Relaxed surfaces of Sb8Br16MgCd3Si2 (P3m1)

Miller indices refer to the conventional cell with roughly a = 8.0 Å, c = 17.7 Å. A slab's termination, or an adsorbate's site, needn't be the most stable one. Unless it was free, the lattice is the bulk crystal's, which may come from another functional.

A (0001) slab (16 Br, 3 Cd, 1 Mg, 8 Sb and 2 Si atoms), relaxed in r2SCAN+rVV10 with the first 12 atoms held:
30
Lattice="8.0299 0 0 -4.0149 6.9541 0 0 0 28.6577" pbc="T T F"
Br 2.065 1.192 12.224
Br 5.965 1.192 12.224
Br 0 4.636 12.179
Br 4.015 4.57 12.224
Cd 0 2.319 13.733
Mg 4.015 2.318 13.741
Cd -2.007 5.795 13.733
Cd 2.007 5.795 13.733
Br 4.015 0.056 15.24
Br 2.056 3.449 15.24
Br 5.974 3.449 15.24
Br 0 0 15.3
Sb 2.006 1.158 7.219
Sb 6.023 1.158 7.219
Sb 0 4.636 7.225
Sb 4.015 4.637 7.219
Sb 0 2.316 8.856
Sb 4.015 2.318 8.851
Sb -2.01 5.796 8.856
Sb 2.01 5.796 8.856
Br 2.22 1.282 18.437
Br 5.81 1.282 18.437
Br 4.015 4.391 18.437
Br 0 4.636 18.632
Si 4.015 2.318 19.166
Si 0 4.636 20.826
Br 4.015 2.318 21.355
Br 0 2.569 21.565
Br -1.79 5.67 21.565
Br 1.79 5.67 21.565

A (11-20) slab (48 Br, 9 Cd, 3 Mg, 24 Sb and 6 Si atoms), relaxed in r2SCAN+rVV10 with the first 44 atoms held:
90
Lattice="13.9081 0 0 0 17.6676 0 0 0 26.5225" pbc="T T F"
Br 1.282 10.444 11.041
Br 12.626 13.472 11.04
Sb 5.805 0.859 11.237
Br 1.192 4.229 11.196
Br 3.449 7.245 11.205
Sb 8.108 16.862 11.246
Sb 12.759 0.859 11.27
Br 8.146 4.229 11.311
Cd 5.795 5.737 11.255
Cd 12.749 5.737 11.253
Br 10.403 7.245 11.303
Sb 1.154 16.862 11.262
Br 8.236 10.444 11.467
Br 5.672 13.472 11.468
Sb 9.272 0.824 13.261
Sb 2.299 0.859 13.261
Br 4.636 4.183 13.261
Br 11.524 4.229 13.261
Cd 2.319 5.737 13.261
Mg 9.272 5.746 13.261
Br 7.01 7.245 13.261
Br 0 7.304 13.261
Br 11.344 10.444 13.261
Br 4.636 10.537 13.261
Si 9.272 11.178 13.261
Si 4.636 12.731 13.261
Br 9.272 13.374 13.261
Br 2.565 13.472 13.261
Sb 4.636 16.92 13.261
Sb 11.599 16.862 13.261
Br 8.236 10.444 15.055
Br 5.672 13.472 15.055
Br 8.146 4.229 15.211
Br 10.403 7.245 15.22
Sb 5.805 0.859 15.285
Sb 12.759 0.859 15.252
Br 1.192 4.229 15.326
Cd 5.795 5.737 15.268
Cd 12.749 5.737 15.27
Br 3.449 7.245 15.318
Sb 1.154 16.862 15.261
Sb 8.108 16.862 15.277
Br 1.282 10.444 15.482
Br 12.626 13.472 15.483
Sb 12.548 0.285 6.875
Sb 1.282 0.457 6.871
Br 10.532 6.657 7.005
Br 1.271 4.771 7.125
Br 1.35 10.427 7.447
Br 12.611 13.479 7.456
Cd 12.819 5.658 7.673
Br 4.514 4.355 9.213
Br 7.038 7.192 9.214
Br 11.589 10.538 9.233
Si 11.583 12.733 9.248
Br 2.383 13.353 9.248
Br 9.505 13.449 9.244
Cd 9.272 5.845 9.297
Br 4.417 10.392 9.261
Si 2.358 11.158 9.261
Sb 11.519 16.924 9.291
Sb 2.397 0.96 9.412
Br 11.535 4.038 9.407
Mg 2.343 5.629 9.379
Br 0.1 7.36 9.411
Sb 9.291 0.945 9.468
Sb 4.543 16.82 9.463
Sb 9.291 0.945 17.055
Sb 2.397 0.96 17.111
Br 11.535 4.038 17.115
Mg 2.343 5.629 17.143
Br 0.1 7.36 17.111
Sb 4.543 16.82 17.06
Cd 9.272 5.845 17.226
Sb 11.519 16.924 17.232
Br 4.514 4.355 17.31
Br 7.038 7.192 17.308
Br 4.417 10.392 17.262
Br 11.589 10.538 17.289
Si 2.358 11.158 17.262
Si 11.583 12.733 17.275
Br 2.383 13.353 17.275
Br 9.505 13.449 17.279
Cd 12.819 5.658 18.849
Br 1.35 10.427 19.075
Br 12.611 13.479 19.066
Br 1.271 4.771 19.398
Br 10.532 6.657 19.517
Sb 12.548 0.285 19.648
Sb 1.282 0.457 19.652

A (01-13) slab (48 Br, 9 Cd, 3 Mg, 24 Sb and 6 Si atoms), relaxed in r2SCAN+rVV10 with the first 44 atoms held:
90
Lattice="8.0299 0 0 -4.0149 27.3381 0 0 0 29.4387" pbc="T T F"
Br 0 20.559 11.693
Br 4.015 20.641 11.684
Si 4.015 26.682 11.724
Br 1.794 3.574 12.3
Br 6.236 3.574 12.3
Sb 1.999 9.212 12.633
Sb 6.031 9.212 12.633
Sb 1.991 12.046 12.851
Sb 6.039 12.046 12.851
Br -2.221 26.998 12.954
Br 2.221 26.998 12.954
Br -1.95 17.744 13.26
Br 1.95 17.744 13.26
Si 0 3.886 13.535
Cd -2.007 20.513 13.629
Cd 2.007 20.513 13.629
Br -2.056 23.277 13.995
Br 2.056 23.277 13.995
Br 0 5.945 14.308
Br 4.015 6.07 14.542
Sb 4.015 11.899 14.833
Sb 0 11.855 14.871
Sb 0 14.684 15.131
Sb 4.015 14.721 15.117
Br 0 2.468 15.209
Br 4.015 2.595 15.44
Br 0 20.393 15.564
Br 4.015 20.473 15.572
Cd 0 23.165 15.875
Mg 4.015 23.171 15.87
Si 4.015 4.651 16.218
Br 0 25.947 16.178
Br 4.015 25.866 16.187
Br 2.221 8.881 16.794
Br 5.809 8.881 16.794
Sb -2.016 14.519 17.127
Sb 2.016 14.519 17.127
Sb -2.024 17.353 17.345
Sb 2.024 17.353 17.345
Br 2.221 4.967 17.448
Br 5.809 4.967 17.448
Br -2.065 23.05 17.755
Br 2.065 23.05 17.755
Si 4.015 9.192 18.029
Br 4.015 14.842 7.521
Br 0 14.534 7.635
Br -1.789 25.51 7.72
Br 1.789 25.51 7.72
Sb 1.919 7.629 8.383
Sb 6.111 7.629 8.383
Si 0 25.839 8.948
Cd -2 15.311 9.198
Cd 2 15.311 9.198
Br -1.938 18.035 9.5
Br 1.938 18.035 9.5
Br 4.015 0.566 9.696
Sb 0 6.302 9.926
Br 0 0.755 10.047
Sb 4.015 6.833 10.111
Sb 0 9.165 10.446
Br 0 24.437 10.637
Sb 4.015 9.614 10.719
Br 4.015 24.63 10.95
Br 4.015 15.118 11.17
Br 0 15.236 11.221
Mg 0 17.883 11.398
Cd 4.015 17.877 11.39
Cd -2.014 25.795 18.105
Cd 2.014 25.795 18.105
Br 2.032 1.169 18.455
Br 5.997 1.169 18.455
Br 4.015 11.248 18.799
Br 0 11.447 19.159
Sb 0 17.017 19.263
Sb 4.015 17.485 19.532
Br 4.015 7.782 19.705
Sb 0 19.829 19.728
Sb 4.015 20.376 19.878
Br 0 7.963 20.041
Br 4.015 25.537 20.066
Br 0 25.613 20.064
Mg 4.015 0.865 20.353
Cd 0 0.88 20.49
Si 0 10.015 20.825
Sb -2.097 19.14 21.498
Sb 2.097 19.14 21.498
Br 2.107 1.381 22.02
Br 5.923 1.381 22.02
Br 1.79 10.322 22.056
Br 6.24 10.322 22.056

A (10-13) slab (48 Br, 9 Cd, 3 Mg, 24 Sb and 6 Si atoms), relaxed in r2SCAN+rVV10 with the first 55 atoms held:
90
Lattice="8.0299 0 0 4.0149 27.3381 0 0 0 30.6112" pbc="T T F"
Br 8.03 0.914 11.407
Br 8.03 10.348 11.684
Cd 2.008 2.823 11.767
Cd 6.021 2.823 11.767
Br 4.015 10.099 11.772
Sb 8.03 19.749 12.011
Br 4.015 4.725 12.131
Sb 4.015 19.779 12.061
Br 8.03 4.72 12.213
Sb 6.039 21.71 12.532
Sb 10.021 21.71 12.532
Br 6.236 13.035 13.255
Br 9.823 13.035 13.255
Si 8.03 11.766 13.359
Br 5.965 25.674 13.59
Br 10.095 25.674 13.59
Si 4.015 8.993 13.672
Br 2.221 7.728 13.78
Br 5.809 7.728 13.78
Cd 4.015 0.171 14.013
Mg 8.03 0.175 14.02
Sb 6.014 17.085 14.267
Sb 10.045 17.085 14.267
Br 1.959 2.007 14.433
Br 6.071 2.007 14.433
Sb 4.015 19.034 14.797
Sb 8.03 19.026 14.758
Br 4.015 10.412 15.347
Br 8.03 10.664 15.262
Br 4.015 22.966 15.824
Br 8.03 22.945 15.901
Br 4.015 5.041 16.178
Br 8.03 4.792 16.266
Cd 6.021 24.854 16.261
Cd 10.038 24.854 16.261
Sb 4.015 14.442 16.505
Sb 8.03 14.472 16.555
Br 4.015 26.756 16.625
Br 8.03 26.752 16.707
Sb 6.006 16.403 17.026
Sb 10.054 16.403 17.026
Br 2.221 7.728 17.749
Br 5.809 7.728 17.749
Si 4.015 6.459 17.853
Br 6.08 20.367 18.084
Br 9.98 20.367 18.084
Si 8.03 3.686 18.166
Br 1.794 2.421 18.274
Br 6.236 2.421 18.274
Cd 4.015 22.202 18.507
Mg 8.03 22.207 18.514
Sb 1.999 11.778 18.761
Sb 6.031 11.778 18.761
Br 6.071 24.038 18.927
Br 9.988 24.038 18.927
Br 8.03 15.249 7.192
Br 4.015 15.667 7.159
Br 5.809 18.334 8.737
Br 10.251 18.334 8.737
Si 4.015 17.068 8.845
Si 8.03 14.174 9.104
Br 6.236 12.913 9.222
Br 9.824 12.913 9.222
Sb 5.986 22.434 9.713
Sb 10.074 22.434 9.713
Sb 4.015 24.345 10.193
Br 4.015 15.949 10.737
Br 8.03 15.617 10.76
Sb 8.03 23.976 10.861
Br 4.015 1.002 11.194
Sb 8.03 13.728 19.303
Sb 4.015 13.754 19.271
Br 8.03 5.095 19.848
Br 4.015 5.361 19.752
Br 8.03 17.745 20.134
Br 4.015 17.719 20.19
Sb 8.03 9.484 20.427
Cd 6.028 19.614 20.755
Cd 10.032 19.614 20.755
Br 8.03 21.519 21.123
Sb 4.015 9.17 21.158
Br 4.015 21.478 21.194
Sb 2.02 11.067 21.579
Sb 6.01 11.067 21.579
Cd 8.03 16.727 22.629
Mg 4.015 16.893 22.642
Br 5.917 15.136 22.795
Br 10.143 15.136 22.795
Br 5.984 18.685 23.337
Br 10.076 18.685 23.337

A (10-13) slab (48 Br, 9 Cd, 3 Mg, 24 Sb and 6 Si atoms), relaxed in r2SCAN+rVV10 with the first 55 atoms held:
90
Lattice="8.0299 0 0 4.0149 27.3381 0 0 0 30.6112" pbc="T T F"
Br 8.03 0.914 11.407
Br 8.03 10.348 11.684
Cd 2.008 2.823 11.767
Cd 6.021 2.823 11.767
Br 4.015 10.099 11.772
Sb 8.03 19.749 12.011
Br 4.015 4.725 12.131
Sb 4.015 19.779 12.061
Br 8.03 4.72 12.213
Sb 6.039 21.71 12.532
Sb 10.021 21.71 12.532
Br 6.236 13.035 13.255
Br 9.823 13.035 13.255
Si 8.03 11.766 13.359
Br 5.965 25.674 13.59
Br 10.095 25.674 13.59
Si 4.015 8.993 13.672
Br 2.221 7.728 13.78
Br 5.809 7.728 13.78
Cd 4.015 0.171 14.013
Mg 8.03 0.175 14.02
Sb 6.014 17.085 14.267
Sb 10.045 17.085 14.267
Br 1.959 2.007 14.433
Br 6.071 2.007 14.433
Sb 4.015 19.034 14.797
Sb 8.03 19.026 14.758
Br 4.015 10.412 15.347
Br 8.03 10.664 15.262
Br 4.015 22.966 15.824
Br 8.03 22.945 15.901
Br 4.015 5.041 16.178
Br 8.03 4.792 16.266
Cd 6.021 24.854 16.261
Cd 10.038 24.854 16.261
Sb 4.015 14.442 16.505
Sb 8.03 14.472 16.555
Br 4.015 26.756 16.625
Br 8.03 26.752 16.707
Sb 6.006 16.403 17.026
Sb 10.054 16.403 17.026
Br 2.221 7.728 17.749
Br 5.809 7.728 17.749
Si 4.015 6.459 17.853
Br 6.08 20.367 18.084
Br 9.98 20.367 18.084
Si 8.03 3.686 18.166
Br 1.794 2.421 18.274
Br 6.236 2.421 18.274
Cd 4.015 22.202 18.507
Mg 8.03 22.207 18.514
Sb 1.999 11.778 18.761
Sb 6.031 11.778 18.761
Br 6.071 24.038 18.927
Br 9.988 24.038 18.927
Br 4.015 15.666 7.142
Br 8.03 15.247 7.187
Br 5.809 18.331 8.724
Br 10.251 18.331 8.724
Si 4.015 17.064 8.831
Si 8.03 14.172 9.099
Br 6.236 12.91 9.215
Br 9.824 12.91 9.215
Sb 6.022 22.417 9.723
Sb 10.037 22.417 9.723
Br 4.015 15.941 10.719
Sb 4.015 24.079 10.737
Br 8.03 15.615 10.754
Sb 8.03 24.035 10.817
Br 4.015 1.007 11.192
Sb 4.015 13.779 19.261
Sb 8.03 13.776 19.302
Br 8.03 5.096 19.847
Br 4.015 5.39 19.769
Br 8.03 17.757 20.145
Br 4.015 17.732 20.201
Sb 8.03 9.44 20.443
Sb 4.015 9.519 20.524
Cd 6.027 19.623 20.761
Cd 10.032 19.623 20.761
Br 8.03 21.529 21.124
Br 4.015 21.489 21.196
Sb 1.964 11.102 21.573
Sb 6.066 11.102 21.573
Cd 8.03 16.738 22.637
Mg 4.015 16.908 22.654
Br 5.915 15.151 22.823
Br 10.145 15.151 22.823
Br 5.985 18.7 23.346
Br 10.075 18.7 23.346
